Relaxed surfaces of Au3Th (Pmmn)

Miller indices refer to the conventional cell with roughly a = 5.0 Å, b = 6.4 Å, c = 5.2 Å. A slab's termination, or an adsorbate's site, needn't be the most stable one. Unless it was free, the lattice is the bulk crystal's, which may come from another functional.

A (001) slab (12 Au and 4 Th atoms), relaxed in RPBE with the first 8 atoms held:
16
Lattice="5.2053 0 0 0 6.7255 0 0 0 24.2131" pbc="T T F"
Th 1.301 1.681 10.362
Au 1.301 5.044 10.436
Au 3.904 0.106 11.255
Au 3.904 3.257 11.255
Au 1.301 3.468 12.958
Au 1.301 6.62 12.958
Au 3.904 1.681 13.777
Th 3.904 5.044 13.852
Au 1.301 0.024 7.814
Au 1.301 3.338 7.814
Au 3.904 1.681 8.472
Th 3.904 5.044 8.781
Th 1.301 1.681 15.433
Au 1.301 5.044 15.741
Au 3.904 3.387 16.399
Au 3.904 6.701 16.399

A (001) slab with C added as an adsorbate (12 Au, 1 C and 4 Th atoms), relaxed in RPBE with the first 10 atoms held:
17
Lattice="5.2053 0 0 0 6.7255 0 0 0 24.2131" pbc="T T F"
Au 1.301 0.024 6.564
Au 1.301 3.338 6.564
Au 3.904 1.681 7.222
Th 3.904 5.044 7.531
Th 1.301 1.681 9.112
Au 1.301 5.044 9.186
Au 3.904 0.106 10.005
Au 3.904 3.257 10.005
Au 1.301 3.468 11.708
Au 1.301 6.62 11.708
Au 3.932 1.681 12.45
Th 3.894 5.044 12.566
Th 1.338 1.681 14.281
Au 1.248 5.044 14.436
C 4.148 1.681 14.7
Au 3.789 3.687 15.254
Au 3.789 6.401 15.254

A (001) slab with CO added as an adsorbate (12 Au, 1 C, 1 O and 4 Th atoms), relaxed in RPBE with the first 10 atoms held:
18
Lattice="5.2053 0 0 0 6.7255 0 0 0 24.2131" pbc="T T F"
Au 1.301 0.024 6.564
Au 1.301 3.338 6.564
Au 3.904 1.681 7.222
Th 3.904 5.044 7.531
Th 1.301 1.681 9.112
Au 1.301 5.044 9.186
Au 3.904 0.106 10.005
Au 3.904 3.257 10.005
Au 1.301 3.468 11.708
Au 1.301 6.62 11.708
Au 3.904 1.682 12.459
Th 3.904 5.059 12.701
Th 1.302 1.7 14.262
Au 1.302 5.056 14.486
Au 3.904 0.024 15.195
Au 3.905 3.343 15.171
C 1.303 2.398 16.816
O 1.302 2.651 17.939
